Relaxed crystal structures

Ni2GaSi3H (Aem2), no spin, relaxed in r2SCAN:
{"group": "Aem2", "cell": {"a": 5.162, "b": 8.127, "c": 7.96}, "sites": [["Ni", "4a", 0, 0, 0], ["Ni", "4c", 0.4643, 0.25, 0.2481], ["Ga", "4c", 0.2476, 0.25, 0.5154], ["Si", "4c", 0.2491, 0.25, 0.9844], ["Si", "8d", 0.2534, 0.0128, 0.7512], ["H", "4c", 0.1788, 0.25, 0.2526]]}

Ni4GaSi7 (I-42m), relaxed in r2SCAN:
{"group": "I-42m", "cell": {"a": 5.391, "c": 10.813}, "sites": [["Ga", "2a", 0, 0, 0], ["Ni", "8i", 0.2567, 0.2567, 0.1277], ["Si", "2b", 0, 0, 0.5], ["Si", "4c", 0, 0.5, 0], ["Si", "4d", 0, 0.5, 0.25], ["Si", "4e", 0, 0, 0.2478]]}

Ni3CuSi8 (Pm-3m), relaxed in r2SCAN:
{"group": "Pm-3m", "cell": {"a": 5.44}, "sites": [["Ni", "3c", 0, 0.5, 0.5], ["Cu", "1a", 0, 0, 0], ["Si", "8g", 0.2533, 0.2533, 0.2533]]}

Ni4GaSi7 (P-43m), relaxed in LDA:
{"group": "P-43m", "cell": {"a": 5.356}, "sites": [["Ga", "1a", 0, 0, 0], ["Ni", "4e", 0.2552, 0.2552, 0.2552], ["Si", "1b", 0.5, 0.5, 0.5], ["Si", "3c", 0, 0.5, 0.5], ["Si", "3d", 0.5, 0, 0]]}

Co3NiSi8 (Pm-3m), relaxed in LDA:
{"group": "Pm-3m", "cell": {"a": 5.283}, "sites": [["Co", "3c", 0, 0.5, 0.5], ["Ni", "1a", 0, 0, 0], ["Si", "8g", 0.252, 0.252, 0.252]]}

Ni4GaSi7 (I41/a), relaxed in r2SCAN:
{"group": "I4_1/a", "origin": 1, "cell": {"a": 5.396, "c": 21.606}, "sites": [["Ga", "4a", 0, 0, 0], ["Ni", "16f", 0.2547, 0.2577, 0.0638], ["Si", "4b", 0, 0, 0.5], ["Si", "8e", 0, 0, 0.1246], ["Si", "8e", 0, 0, 0.2503], ["Si", "8e", 0, 0, 0.3741]]}

Ni4GaSi7 (Cm), relaxed in r2SCAN:
{"group": "Cm", "cell": {"a": 5.499, "b": 10.15, "c": 5.499, "beta": 89.47}, "sites": [["Ni", "4b", 0, 0.1221, 0], ["Ni", "4b", 0.5084, 0.1226, 0.5073], ["Ga", "2a", 0.36, 0, 0.1491], ["Si", "2a", 0.1617, 0, 0.658], ["Si", "2a", 0.8518, 0, 0.345], ["Si", "2a", 0.6709, 0, 0.836], ["Si", "4b", 0.2592, 0.2495, 0.2543], ["Si", "4b", 0.2494, 0.2494, 0.7545]]}
